Relaxed structures from a DFT study of one W atom on free-standing graphene with a divacancy

They can include metastable forms and reference structures, such as a clean host or a free molecule. Learned potentials proposed many of the starting structures, and made any amorphous part.

A slab (C70W, net moment 2 μB), relaxed in r2SCAN+rVV10:
71
Lattice="14.7285 0 0 -7.3642 12.7552 0 0 0 14" pbc="T T F"
C 9.213 0.348 6.55
C 9.22 1.763 6.544
C 10.457 2.466 6.549
C 10.447 3.888 6.548
C -4.307 8.154 6.549
C -3.085 8.868 6.543
C -3.095 10.29 6.549
C -1.859 10.993 6.547
C 11.686 0.335 6.588
C 4.281 0.366 6.585
C 6.748 0.355 6.553
C 4.305 1.782 6.623
C 6.76 1.772 6.564
C 11.684 1.758 6.58
C 5.536 2.484 6.598
C 7.992 2.474 6.553
C 12.921 2.463 6.609
C -1.826 3.892 6.586
C 5.533 3.897 6.614
C 7.989 3.891 6.565
C -0.612 4.621 6.623
C 4.305 4.612 6.642
C 6.762 4.599 6.595
C 9.218 4.597 6.554
C 11.67 4.6 6.556
C -3.068 6.023 6.553
C -0.619 6.038 6.598
C 1.839 6.036 6.642
C 4.295 6.024 6.641
C 6.756 6.015 6.613
C 9.211 6.014 6.562
C -1.848 6.742 6.564
C 0.606 6.742 6.614
C 3.067 6.733 6.641
C 5.523 6.721 6.641
C 7.982 6.719 6.595
C 10.431 6.731 6.551
C 3.057 8.145 6.641
C 7.974 8.135 6.614
C -1.856 8.16 6.553
C 0.6 8.157 6.595
C -0.628 8.866 6.565
C 1.829 8.86 6.613
C 9.19 8.862 6.572
C -5.555 10.29 6.588
C -0.631 10.283 6.554
C 1.825 10.273 6.595
C -4.322 10.999 6.579
C 0.6 10.985 6.562
C 3.056 10.975 6.614
C -4.329 12.423 6.608
C -1.853 12.408 6.555
C 0.612 12.401 6.551
C 3.077 12.391 6.572
C 1.831 0.407 6.704
C -0.565 1.791 6.704
C 1.873 1.81 6.712
C 0.629 2.528 6.712
C 3.094 2.507 6.682
C 0.622 3.934 6.683
C 3.082 3.918 6.676
C 1.85 4.629 6.676
C 5.512 8.128 6.673
C 4.28 8.839 6.673
C 6.74 8.822 6.675
C 4.267 10.249 6.675
C 6.734 10.229 6.689
C 5.49 10.948 6.69
C 7.932 10.961 6.667
C 5.524 12.351 6.667
W 7.349 12.732 7.457
